Relaxed point defects in Ta4AlC3 (P63/mmc)

Each is one defect in a periodic cell, named by the atoms that it adds and removes. Nearby atoms may have rearranged, and its site needn't be the most stable one. Unless it was free, the lattice is the bulk crystal's, which may come from another functional.

Sc in place of one Ta atom (Al14C42ScTa55), relaxed in r2SCAN:
112
Lattice="-7.813 -2.7065 0 6.2504 -5.413 0 0 0 24.1672" pbc="T T T"
C 3.125 -5.413 -0.002
C -4.688 -2.707 -0.002
C -1.562 -2.706 -0.002
Sc -1.563 -6.315 1.288
Ta 1.561 -6.318 1.337
Ta -6.256 -3.606 1.333
Ta -3.122 -3.608 1.337
Ta 0 -3.615 1.333
Ta 3.13 -3.605 1.333
Ta -1.565 -0.9 1.337
C 0.012 -7.226 2.615
C -4.687 -4.51 2.613
C -1.561 -4.496 2.615
C 1.563 -4.512 2.613
C 4.675 -4.517 2.615
C -3.125 -1.804 2.615
C -0.001 -1.804 2.613
Ta -1.561 -8.113 3.817
Ta -3.12 -5.417 3.817
Ta -0.006 -5.415 3.817
Ta 3.099 -5.423 3.833
Ta -4.666 -2.725 3.833
Ta -1.558 -2.679 3.833
Ta 1.563 -2.707 3.812
Al -1.563 -6.315 6.048
Al 1.553 -6.321 6.048
Al -6.254 -3.611 6.045
Al -3.116 -3.614 6.048
Al 0.004 -3.611 6.045
Al 3.125 -3.604 6.045
Al -1.563 -0.891 6.048
Ta -3.125 -5.413 8.282
Ta 0 -5.413 8.282
Ta 3.124 -5.413 8.28
Ta -4.688 -2.708 8.28
Ta -1.562 -2.706 8.28
Ta 1.563 -2.707 8.283
Ta 0 0 8.282
C 0.001 -7.218 9.477
C -4.687 -4.511 9.478
C -1.563 -4.51 9.477
C 1.562 -4.511 9.478
C 4.687 -4.511 9.477
C -3.125 -1.804 9.476
C 0 -1.804 9.478
Ta -1.563 -6.315 10.749
Ta 1.563 -6.315 10.749
Ta -6.25 -3.609 10.75
Ta -3.125 -3.609 10.749
Ta 0 -3.609 10.75
Ta 3.125 -3.609 10.75
Ta -1.563 -0.902 10.749
C -3.125 -5.413 12.084
C 0 -5.413 12.084
C 3.125 -5.413 12.084
C -4.688 -2.706 12.084
C -1.563 -2.706 12.084
C 1.563 -2.707 12.084
C 0 0 12.084
Ta 0 -7.217 13.419
Ta -4.688 -4.511 13.419
Ta -1.563 -4.511 13.419
Ta 1.562 -4.511 13.419
Ta 4.688 -4.511 13.419
Ta -3.125 -1.804 13.419
Ta 0 -1.804 13.419
C -1.563 -6.315 14.691
C 1.563 -6.315 14.691
C -6.25 -3.609 14.692
C -3.125 -3.609 14.691
C 0 -3.609 14.692
C 3.125 -3.609 14.692
C -1.563 -0.902 14.691
Ta -3.125 -5.413 15.887
Ta 0 -5.413 15.887
Ta 3.125 -5.413 15.887
Ta -4.688 -2.707 15.887
Ta -1.563 -2.706 15.887
Ta 1.563 -2.707 15.888
Ta 0 0 15.887
Al 0 -7.219 18.122
Al -4.687 -4.509 18.123
Al -1.561 -4.51 18.122
Al 1.563 -4.512 18.123
Al 4.686 -4.51 18.122
Al -3.125 -1.804 18.123
Al -0.002 -1.804 18.123
Ta -3.123 -5.41 20.355
Ta 0.002 -5.417 20.355
Ta 3.129 -5.412 20.356
Ta 6.247 -5.413 20.355
Ta -4.69 -2.704 20.356
Ta -1.563 -2.71 20.356
Ta 1.563 -2.707 20.351
C -1.563 -6.315 21.556
C 1.564 -6.315 21.557
C -6.259 -3.605 21.55
C -3.126 -3.608 21.557
C 0.001 -3.618 21.55
C 3.132 -3.603 21.55
C -1.563 -0.904 21.557
Ta -0.003 -7.215 22.841
Ta -4.695 -4.507 22.826
Ta -1.563 -4.514 22.841
Ta 1.57 -4.506 22.826
Ta 4.691 -4.509 22.841
Ta -3.125 -1.804 22.83
Ta 0.001 -1.813 22.826
C -3.156 -5.396 24.142
C 0.03 -5.395 24.142
C 0 -0.035 24.142
C 1.563 -2.707 24.156

Sc in place of one Al atom (Al13C42ScTa56), relaxed in r2SCAN:
112
Lattice="-7.813 -2.7065 0 6.2504 -5.413 0 0 0 24.1672" pbc="T T T"
Ta -1.561 -6.314 1.298
Ta 1.571 -6.318 1.303
Ta -6.241 -3.61 1.299
Ta -3.123 -3.6 1.303
Ta 0.001 -3.6 1.299
Ta 3.121 -3.613 1.299
Ta -1.567 -0.904 1.303
C 0.006 -7.218 2.565
C -4.697 -4.497 2.574
C -1.56 -4.505 2.565
C 1.581 -4.506 2.574
C 4.686 -4.512 2.565
C -3.123 -1.803 2.599
C -0.004 -1.819 2.574
Ta -3.15 -5.399 3.729
Ta 0.026 -5.395 3.729
Ta 0.004 -0.028 3.729
Ta 3.149 -5.404 3.796
Ta -4.703 -2.691 3.796
Ta -1.564 -2.727 3.796
Ta 1.565 -2.705 3.785
Sc -1.558 -6.313 6.043
Al 1.529 -6.24 6.043
Al -3.169 -3.677 6.043
Al 0.026 -3.683 6.043
Al -6.326 -3.59 6.043
Al 3.182 -3.55 6.043
Al -1.477 -0.905 6.043
Ta 3.149 -5.404 8.289
Ta -4.702 -2.691 8.289
Ta -1.564 -2.727 8.289
Ta 1.565 -2.705 8.301
Ta -3.149 -5.399 8.356
Ta 0.026 -5.395 8.356
Ta 0.005 -0.028 8.356
C 0.006 -7.218 9.52
C -4.697 -4.497 9.511
C -1.56 -4.505 9.52
C 1.582 -4.506 9.511
C 4.687 -4.511 9.521
C -3.123 -1.803 9.486
C -0.003 -1.819 9.511
Ta -1.56 -6.314 10.787
Ta 1.571 -6.318 10.782
Ta -6.241 -3.61 10.786
Ta -3.122 -3.6 10.782
Ta 0.001 -3.6 10.786
Ta 3.122 -3.613 10.786
Ta -1.567 -0.904 10.782
C -3.123 -5.407 12.117
C 0.006 -5.414 12.117
C 3.13 -5.411 12.115
C -4.687 -2.704 12.115
C -1.561 -2.708 12.115
C 1.565 -2.705 12.119
C -0.001 -0.001 12.117
Ta 0.002 -7.216 13.445
Ta -4.686 -4.509 13.443
Ta -1.56 -4.51 13.445
Ta 1.566 -4.51 13.444
Ta 4.69 -4.509 13.445
Ta -3.123 -1.803 13.443
Ta 0.002 -1.804 13.443
C -1.56 -6.314 14.714
C 1.566 -6.314 14.713
C -6.249 -3.608 14.715
C -3.123 -3.606 14.713
C 0.003 -3.607 14.715
C 3.127 -3.607 14.715
C -1.561 -0.902 14.713
Ta -1.561 -8.118 15.908
Ta -3.122 -5.412 15.908
Ta 0.002 -5.412 15.908
Ta 3.128 -5.412 15.909
Ta -4.686 -2.705 15.909
Ta -1.56 -2.706 15.909
Ta 1.565 -2.705 15.909
Al 0.001 -7.216 18.126
Al -4.684 -4.509 18.126
Al -1.56 -4.511 18.126
Al 1.564 -4.511 18.126
Al 4.69 -4.509 18.126
Al -3.123 -1.803 18.126
Al 0.001 -1.802 18.126
Ta -1.561 -8.118 20.344
Ta -3.123 -5.412 20.344
Ta 0.002 -5.412 20.344
Ta 3.128 -5.412 20.343
Ta -4.686 -2.705 20.343
Ta -1.561 -2.706 20.343
Ta 1.565 -2.705 20.343
C -1.561 -6.314 21.539
C 1.566 -6.314 21.539
C -6.249 -3.609 21.538
C -3.123 -3.607 21.539
C 0.003 -3.607 21.538
C 3.126 -3.607 21.538
C -1.561 -0.902 21.539
Ta 0.001 -7.216 22.807
Ta -4.686 -4.509 22.809
Ta -1.56 -4.51 22.808
Ta 1.565 -4.51 22.809
Ta 4.69 -4.509 22.808
Ta -3.123 -1.803 22.81
Ta 0.002 -1.804 22.809
C -3.123 -5.408 24.135
C 0.006 -5.414 24.135
C 3.129 -5.411 24.137
C -4.688 -2.704 24.137
C -1.561 -2.708 24.138
C 1.565 -2.705 24.134
C -0.002 -0.001 24.135

Sc in place of one C atom (Al14C41ScTa56), relaxed in r2SCAN:
112
Lattice="-7.813 -2.7065 0 6.2504 -5.413 0 0 0 24.1672" pbc="T T T"
C -1.557 -8.112 0.001
C -3.118 -5.409 -0.001
C 3.13 -5.405 -0.001
C -4.688 -2.696 0.002
C -1.562 -2.705 -0.001
C 1.565 -2.702 0.005
Ta -1.563 -6.312 1.326
Ta 1.562 -6.31 1.326
Ta -6.253 -3.602 1.331
Ta -3.126 -3.605 1.329
Ta -0.001 -3.606 1.326
Ta 3.125 -3.607 1.329
Ta -1.564 -0.901 1.333
C -0.004 -7.214 2.6
C -4.692 -4.51 2.599
C -1.568 -4.511 2.598
C 1.559 -4.509 2.599
C 4.686 -4.509 2.6
C -3.13 -1.803 2.6
C -0.004 -1.805 2.601
Ta -3.132 -5.413 3.797
Ta -0.005 -5.413 3.795
Ta 3.12 -5.413 3.797
Ta 6.244 -5.414 3.796
Ta -4.693 -2.707 3.796
Ta -1.57 -2.707 3.797
Ta 1.556 -2.706 3.796
Al -1.581 -6.328 6.019
Al 1.548 -6.321 6.021
Al -6.271 -3.621 6.02
Al -3.15 -3.618 6.022
Al -0.02 -3.621 6.021
Al 3.109 -3.617 6.021
Al -1.581 -0.916 6.024
Ta -3.154 -5.433 8.233
Ta -0.029 -5.437 8.232
Ta 3.094 -5.428 8.235
Ta -4.723 -2.727 8.231
Ta -1.595 -2.729 8.234
Ta 1.532 -2.73 8.231
Ta -0.032 -0.018 8.235
C -0.027 -7.239 9.444
C -4.724 -4.538 9.442
C -1.604 -4.529 9.447
C 1.537 -4.529 9.447
C -0.037 -1.831 9.445
C 4.652 -4.542 9.454
C -3.157 -1.823 9.453
Ta -1.595 -6.335 10.72
Ta 1.523 -6.33 10.726
Ta -0.027 -3.651 10.722
Ta -6.3 -3.628 10.725
Ta -3.174 -3.634 10.745
Ta 3.099 -3.633 10.755
Ta -1.584 -0.933 10.754
C -3.173 -5.452 12.042
C -0.033 -5.43 12.015
C -4.712 -2.732 12.032
C -1.612 -2.715 12.044
C 1.527 -2.745 12.045
C -0.047 -0.045 12.04
C 3.097 -5.43 12.079
Ta -0.021 -7.292 13.254
Ta -1.641 -4.485 13.27
Ta 1.472 -4.57 13.446
Ta -4.724 -4.532 13.389
Ta 4.709 -4.514 13.395
Ta -0.039 -1.861 13.377
Ta -3.174 -1.814 13.403
C -6.301 -3.63 14.621
C 3.096 -3.644 14.605
C -1.597 -0.987 14.627
C -3.206 -3.625 14.683
C 1.419 -6.265 14.794
C -0.061 -3.796 14.802
Sc -0.875 -5.913 15.479
Ta 3.229 -5.402 15.87
Ta -1.601 -2.814 15.89
Ta 1.601 -2.677 15.856
Ta -4.768 -2.636 15.851
Ta -0.058 -0.306 15.923
Ta -3.417 -5.354 15.998
Ta 0.712 -5.011 16.717
Al -0.065 -7.264 18.111
Al 4.968 -4.574 18.082
Al -1.663 -4.536 18.114
Al -4.775 -4.19 18.147
Al 0.02 -2.12 18.121
Al -3.211 -1.695 18.108
Al 2.442 -3.993 18.22
Ta -3.158 -5.416 20.318
Ta 0.019 -5.392 20.28
Ta 3.173 -5.413 20.405
Ta -7.789 -2.719 20.37
Ta -4.676 -2.677 20.403
Ta -1.578 -2.701 20.369
Ta 1.58 -2.657 20.418
C -1.546 -6.294 21.512
C -0.001 -3.606 21.542
C 1.562 -6.282 21.551
C -6.236 -3.586 21.591
C -3.122 -3.618 21.561
C 3.141 -3.596 21.587
C -1.541 -0.9 21.573
Ta 0.01 -7.198 22.825
Ta -4.678 -4.5 22.847
Ta -1.556 -4.507 22.81
Ta 1.56 -4.507 22.819
Ta 4.699 -4.504 22.831
Ta -3.116 -1.794 22.838
Ta 0 -1.793 22.839
C -0.001 -5.403 24.162

Ca in place of one Ta atom (Al14C42CaTa55), relaxed in r2SCAN:
112
Lattice="-7.813 -2.7065 0 6.2504 -5.413 0 0 0 24.1672" pbc="T T T"
Ta -1.567 -6.331 1.337
Ta 1.603 -6.296 1.296
Ta -0.003 -3.653 1.296
Ta -6.262 -3.597 1.337
Ta -3.125 -3.609 1.305
Ta 3.088 -3.583 1.296
Ta -1.547 -0.898 1.337
C 0.044 -7.192 2.57
C -4.696 -4.502 2.589
C -1.566 -4.522 2.589
C 1.563 -4.511 2.573
C 4.644 -4.486 2.57
C 0 -1.855 2.57
C -3.114 -1.802 2.589
Ta -3.153 -5.397 3.781
Ta 0.017 -5.399 3.776
Ta 3.105 -5.406 3.776
Ta -4.66 -2.691 3.781
Ta -1.563 -2.738 3.781
Ta 1.567 -2.728 3.776
Ca 0 0 4.042
Al 1.469 -6.332 6.037
Al 3.187 -3.682 6.037
Al 0.032 -3.519 6.037
Al -1.561 -6.114 6.097
Al -6.077 -3.711 6.097
Al -3.125 -3.609 6.058
Al -1.738 -1.001 6.097
Ta 0 0 8.239
Ta -3.141 -5.4 8.308
Ta 0.006 -5.396 8.308
Ta 3.107 -5.416 8.308
Ta -4.669 -2.7 8.308
Ta -1.566 -2.727 8.308
Ta 1.574 -2.72 8.308
C -0.008 -7.22 9.474
C -4.691 -4.504 9.504
C -1.567 -4.517 9.504
C 1.563 -4.511 9.509
C 4.694 -4.517 9.474
C -3.118 -1.805 9.504
C 0.002 -1.797 9.474
Ta -1.563 -6.32 10.754
Ta 1.563 -6.315 10.767
Ta -6.255 -3.606 10.754
Ta -3.125 -3.609 10.776
Ta 0 -3.609 10.767
Ta 3.125 -3.609 10.767
Ta -1.558 -0.9 10.754
C -3.124 -5.415 12.099
C -0.002 -5.414 12.097
C 3.127 -5.414 12.097
C -4.69 -2.707 12.099
C -1.561 -2.704 12.099
C 1.563 -2.705 12.097
C 0 0 12.094
Ta 0 -7.217 13.427
Ta -4.688 -4.511 13.431
Ta -1.562 -4.511 13.431
Ta 1.563 -4.511 13.43
Ta 4.688 -4.511 13.427
Ta -3.125 -1.804 13.431
Ta 0.001 -1.804 13.427
C -1.563 -6.316 14.699
C 1.562 -6.315 14.7
C -6.251 -3.608 14.699
C -3.125 -3.609 14.7
C 0 -3.608 14.7
C 3.125 -3.609 14.7
C -1.562 -0.902 14.699
Ta -3.126 -5.413 15.895
Ta 0 -5.413 15.895
Ta 3.125 -5.413 15.895
Ta -4.688 -2.706 15.895
Ta -1.563 -2.707 15.895
Ta 1.562 -2.706 15.895
Ta 0 0 15.895
Al 0.001 -7.218 18.121
Al -4.687 -4.511 18.121
Al -1.563 -4.51 18.121
Al 1.563 -4.511 18.121
Al 4.688 -4.509 18.121
Al -3.126 -1.805 18.121
Al -0.002 -1.805 18.121
Ta -3.125 -5.412 20.346
Ta 0.001 -5.414 20.343
Ta 3.125 -5.412 20.343
Ta -4.687 -2.707 20.346
Ta -1.564 -2.707 20.346
Ta 1.561 -2.707 20.343
Ta 0 0 20.347
C -1.561 -6.317 21.544
C 1.564 -6.316 21.543
C -6.253 -3.609 21.544
C -3.125 -3.609 21.545
C -0.001 -3.609 21.543
C 3.125 -3.608 21.543
C -1.562 -0.9 21.544
Ta 0.001 -7.214 22.821
Ta -4.693 -4.51 22.822
Ta -1.561 -4.516 22.822
Ta 1.563 -4.511 22.816
Ta 4.684 -4.511 22.821
Ta -3.122 -1.801 22.822
Ta 0.002 -1.807 22.821
C -3.128 -5.409 24.147
C 0.001 -5.431 24.133
C 3.14 -5.403 24.133
C -4.683 -2.706 24.147
C -1.564 -2.71 24.147
C 1.546 -2.699 24.133
C 0 0 24.148

Ca in place of one Al atom (Al13C42CaTa56), relaxed in r2SCAN:
112
Lattice="-7.813 -2.7065 0 6.2504 -5.413 0 0 0 24.1672" pbc="T T T"
Ta -1.563 -6.315 1.296
Ta 1.568 -6.318 1.291
Ta -6.241 -3.61 1.286
Ta -3.125 -3.602 1.291
Ta -0.003 -3.6 1.286
Ta 3.119 -3.616 1.286
Ta -1.568 -0.906 1.291
C -0.002 -7.215 2.554
C -4.697 -4.496 2.558
C -1.563 -4.514 2.554
C 1.58 -4.511 2.558
C 4.691 -4.51 2.554
C -3.125 -1.804 2.585
C -0.009 -1.82 2.558
Ta -3.177 -5.383 3.712
Ta 0.052 -5.383 3.712
Ta 0 -0.06 3.712
Ta 3.159 -5.404 3.783
Ta -4.713 -2.682 3.783
Ta -1.571 -2.74 3.783
Ta 1.563 -2.707 3.758
Ca -1.563 -6.315 6.042
Al 1.584 -6.248 6.042
Al -6.293 -3.644 6.042
Al -3.194 -3.623 6.042
Al 0.052 -3.628 6.042
Al 3.116 -3.554 6.042
Al -1.516 -0.954 6.042
Ta 3.159 -5.404 8.3
Ta -4.713 -2.682 8.3
Ta -1.571 -2.74 8.3
Ta 1.563 -2.707 8.325
Ta -3.177 -5.383 8.371
Ta 0.052 -5.383 8.371
Ta 0 -0.06 8.371
C -0.002 -7.215 9.529
C -4.697 -4.496 9.525
C -1.563 -4.514 9.529
C 1.58 -4.511 9.525
C 4.691 -4.51 9.529
C -3.125 -1.804 9.499
C -0.009 -1.82 9.525
Ta -1.563 -6.315 10.788
Ta 1.568 -6.318 10.793
Ta -6.241 -3.61 10.797
Ta -3.125 -3.602 10.793
Ta -0.003 -3.6 10.797
Ta 3.119 -3.616 10.797
Ta -1.568 -0.906 10.793
C -3.125 -5.409 12.125
C 0.003 -5.416 12.125
C 3.127 -5.413 12.125
C -4.688 -2.705 12.125
C -1.564 -2.708 12.125
C 1.563 -2.707 12.129
C -0.004 -0.002 12.125
Ta 0 -7.218 13.452
Ta -4.689 -4.511 13.452
Ta -1.562 -4.51 13.452
Ta 1.563 -4.51 13.452
Ta 4.687 -4.51 13.452
Ta -3.125 -1.804 13.452
Ta 0 -1.805 13.452
C -1.563 -6.315 14.719
C 1.563 -6.315 14.719
C -6.251 -3.609 14.721
C -3.126 -3.608 14.719
C 0.001 -3.609 14.721
C 3.125 -3.608 14.721
C -1.563 -0.903 14.719
Ta -3.124 -5.413 15.913
Ta -0.001 -5.414 15.913
Ta 3.126 -5.413 15.915
Ta 6.25 -5.412 15.913
Ta -4.688 -2.706 15.915
Ta -1.562 -2.707 15.915
Ta 1.563 -2.707 15.913
Al -0.001 -7.218 18.125
Al -4.686 -4.511 18.125
Al -1.561 -4.512 18.125
Al 1.562 -4.512 18.125
Al 4.688 -4.509 18.125
Al -3.125 -1.804 18.125
Al -0.001 -1.803 18.125
Ta -3.124 -5.413 20.338
Ta -0.001 -5.414 20.338
Ta 3.126 -5.413 20.336
Ta 6.25 -5.412 20.338
Ta -4.688 -2.706 20.336
Ta -1.562 -2.707 20.336
Ta 1.563 -2.707 20.338
C -1.563 -6.315 21.532
C 1.563 -6.315 21.532
C -6.251 -3.609 21.53
C -3.126 -3.608 21.532
C 0.001 -3.609 21.53
C 3.125 -3.608 21.53
C -1.563 -0.903 21.532
Ta 0 -7.218 22.799
Ta -4.689 -4.511 22.799
Ta -1.562 -4.51 22.799
Ta 1.563 -4.51 22.799
Ta 4.687 -4.51 22.799
Ta -3.125 -1.804 22.799
Ta 0 -1.805 22.799
C -3.125 -5.409 24.126
C 0.003 -5.416 24.126
C 3.127 -5.413 24.126
C -4.688 -2.705 24.126
C -1.564 -2.708 24.126
C 1.563 -2.707 24.122
C -0.004 -0.002 24.126

Ca in place of one C atom (Al14C41CaTa56), relaxed in r2SCAN:
112
Lattice="-7.813 -2.7065 0 6.2504 -5.413 0 0 0 24.1672" pbc="T T T"
C -1.555 -8.108 0.005
C -3.117 -5.406 0.003
C 0 -5.4 0
C 3.133 -5.402 0.003
C -4.686 -2.692 0.006
C -1.56 -2.702 0.003
C 1.567 -2.698 0.01
Ta -1.561 -6.308 1.329
Ta 1.564 -6.307 1.33
Ta -6.251 -3.599 1.334
Ta -3.124 -3.602 1.332
Ta 0.001 -3.603 1.33
Ta 3.128 -3.604 1.333
Ta -1.562 -0.897 1.336
C -0.001 -7.211 2.603
C -4.689 -4.506 2.602
C -1.566 -4.507 2.601
C 1.562 -4.506 2.602
C 4.689 -4.506 2.602
C -3.127 -1.8 2.602
C -0.001 -1.801 2.603
Ta -3.13 -5.41 3.799
Ta -0.003 -5.41 3.797
Ta 3.122 -5.41 3.799
Ta 6.247 -5.411 3.799
Ta -4.69 -2.703 3.798
Ta -1.567 -2.704 3.799
Ta 1.559 -2.704 3.798
Al -1.579 -6.324 6.017
Al 1.551 -6.318 6.02
Al -6.267 -3.62 6.019
Al -3.147 -3.615 6.02
Al -0.016 -3.619 6.019
Al 3.112 -3.614 6.02
Al -1.578 -0.915 6.022
Ta -3.15 -5.428 8.228
Ta -0.025 -5.435 8.225
Ta 3.101 -5.428 8.23
Ta -4.717 -2.724 8.228
Ta -1.589 -2.726 8.229
Ta 1.537 -2.728 8.228
Ta -0.029 -0.014 8.226
C -0.025 -7.235 9.438
C -4.72 -4.536 9.435
C -1.6 -4.529 9.443
C 1.541 -4.527 9.441
C 4.655 -4.542 9.448
C -3.156 -1.821 9.446
C -0.033 -1.833 9.438
Ta -1.593 -6.339 10.715
Ta 1.526 -6.325 10.725
Ta -0.024 -3.656 10.723
Ta -6.3 -3.631 10.713
Ta -3.178 -3.631 10.738
Ta 3.104 -3.628 10.747
Ta -1.581 -0.939 10.753
C -3.171 -5.452 12.041
C -0.034 -5.432 12.018
C -4.712 -2.73 12.026
C -1.605 -2.72 12.035
C 1.532 -2.743 12.037
C -0.045 -0.04 12.035
C 3.1 -5.432 12.07
Ta -0.002 -7.303 13.227
Ta -1.639 -4.464 13.245
Ta 1.48 -4.571 13.44
Ta -4.725 -4.526 13.386
Ta 4.683 -4.527 13.382
Ta -3.157 -1.823 13.408
Ta -0.026 -1.845 13.369
C -6.309 -3.603 14.63
C 3.098 -3.641 14.601
C -1.592 -0.993 14.625
C -3.196 -3.637 14.682
C 1.448 -6.279 14.764
C -0.061 -3.788 14.767
Ca -0.991 -5.991 15.524
Ta 1.588 -2.689 15.84
Ta -4.763 -2.642 15.846
Ta 3.226 -5.393 15.872
Ta -1.593 -2.821 15.882
Ta -3.479 -5.31 16.036
Ta -0.07 -0.385 15.97
Ta 0.702 -5.023 16.634
Al -0.046 -7.25 18.126
Al 4.947 -4.559 18.094
Al -1.661 -4.518 18.125
Al 0.035 -2.197 18.131
Al -3.188 -1.707 18.107
Al -4.846 -4.194 18.16
Al 2.385 -4.017 18.225
Ta -3.16 -5.411 20.321
Ta 0.024 -5.384 20.288
Ta 3.177 -5.411 20.409
Ta -7.788 -2.716 20.371
Ta -4.676 -2.672 20.407
Ta -1.575 -2.702 20.378
Ta 1.581 -2.657 20.436
C -1.545 -6.292 21.514
C 1.565 -6.278 21.556
C -6.234 -3.578 21.597
C -3.121 -3.615 21.566
C 0.001 -3.603 21.554
C 3.144 -3.595 21.592
C -1.537 -0.896 21.578
Ta 0.012 -7.195 22.829
Ta -1.554 -4.504 22.814
Ta 1.563 -4.504 22.827
Ta 4.7 -4.5 22.835
Ta -3.115 -1.791 22.842
Ta 0.001 -1.788 22.845
Ta -4.675 -4.497 22.852

Zr in place of one Ta atom (Al14C42Ta55Zr), relaxed in r2SCAN:
112
Lattice="-7.813 -2.7065 0 6.2504 -5.413 0 0 0 24.1672" pbc="T T T"
Zr -1.563 -6.315 1.302
Ta 1.572 -6.317 1.338
Ta -6.247 -3.615 1.335
Ta -3.128 -3.6 1.338
Ta 0.004 -3.603 1.335
Ta 3.118 -3.608 1.335
Ta -1.569 -0.909 1.338
C 0.025 -7.233 2.633
C -4.687 -4.511 2.615
C -1.562 -4.481 2.633
C 1.562 -4.512 2.615
C 4.662 -4.525 2.633
C -3.125 -1.804 2.619
C 0 -1.803 2.615
Ta -3.128 -5.413 3.823
Ta 0.002 -5.411 3.823
Ta 3.105 -5.421 3.829
Ta -4.671 -2.72 3.829
Ta -1.56 -2.685 3.829
Ta 1.563 -2.707 3.812
Ta 0.001 -0.003 3.823
Al -1.563 -6.315 6.052
Al 1.556 -6.321 6.053
Al -6.252 -3.614 6.05
Al -3.117 -3.612 6.053
Al 0.005 -3.608 6.05
Al 3.122 -3.605 6.05
Al -1.564 -0.894 6.053
Ta -3.125 -5.413 8.284
Ta 0 -5.413 8.284
Ta 3.124 -5.413 8.283
Ta -4.688 -2.708 8.283
Ta -1.562 -2.706 8.283
Ta 1.563 -2.707 8.285
Ta 0 0 8.284
C 0.001 -7.217 9.479
C -4.687 -4.511 9.48
C -1.563 -4.51 9.479
C 1.562 -4.511 9.48
C 4.687 -4.511 9.479
C -3.125 -1.804 9.479
C 0 -1.804 9.48
Ta -1.563 -6.315 10.751
Ta 1.563 -6.315 10.751
Ta -6.25 -3.609 10.752
Ta -3.125 -3.609 10.751
Ta 0 -3.609 10.752
Ta 3.125 -3.609 10.752
Ta -1.563 -0.902 10.751
C -3.125 -5.413 12.085
C 0 -5.413 12.085
C 3.125 -5.413 12.086
C -4.688 -2.707 12.086
C -1.563 -2.706 12.086
C 1.563 -2.707 12.086
C 0 0 12.085
Ta 0 -7.217 13.42
Ta -4.688 -4.511 13.42
Ta -1.563 -4.511 13.42
Ta 1.563 -4.511 13.42
Ta 4.688 -4.511 13.42
Ta -3.125 -1.804 13.42
Ta 0 -1.804 13.42
C -1.563 -6.315 14.691
C 1.563 -6.315 14.691
C -6.25 -3.609 14.692
C -3.125 -3.609 14.691
C 0 -3.609 14.692
C 3.125 -3.609 14.692
C -1.563 -0.902 14.691
Ta -3.125 -5.413 15.887
Ta 0 -5.413 15.887
Ta 3.125 -5.413 15.887
Ta -4.688 -2.707 15.887
Ta -1.563 -2.706 15.887
Ta 1.563 -2.707 15.888
Ta 0 0 15.887
Al 0 -7.219 18.119
Al -4.687 -4.51 18.12
Al -1.561 -4.51 18.119
Al 1.563 -4.512 18.12
Al 4.686 -4.51 18.119
Al -3.125 -1.804 18.12
Al -0.001 -1.804 18.12
Ta 1.563 -2.707 20.35
Ta -3.123 -5.41 20.35
Ta 0.001 -5.417 20.35
Ta 3.126 -5.413 20.352
Ta 6.247 -5.412 20.35
Ta -4.689 -2.706 20.352
Ta -1.563 -2.707 20.352
C -1.563 -6.315 21.55
C 1.565 -6.314 21.55
C -6.257 -3.607 21.544
C -3.127 -3.607 21.55
C 0.002 -3.616 21.544
C 3.13 -3.603 21.544
C -1.563 -0.904 21.55
Ta 0.003 -7.219 22.824
Ta -4.693 -4.508 22.823
Ta -1.562 -4.507 22.824
Ta 1.568 -4.507 22.823
Ta 4.685 -4.512 22.824
Ta -3.125 -1.804 22.827
Ta 0.001 -1.811 22.823
C -3.162 -5.392 24.135
C 0.037 -5.392 24.135
C 0 -0.042 24.135
C 3.126 -5.413 24.163
C -4.688 -2.706 24.163
C -1.563 -2.707 24.163
C 1.563 -2.707 24.157
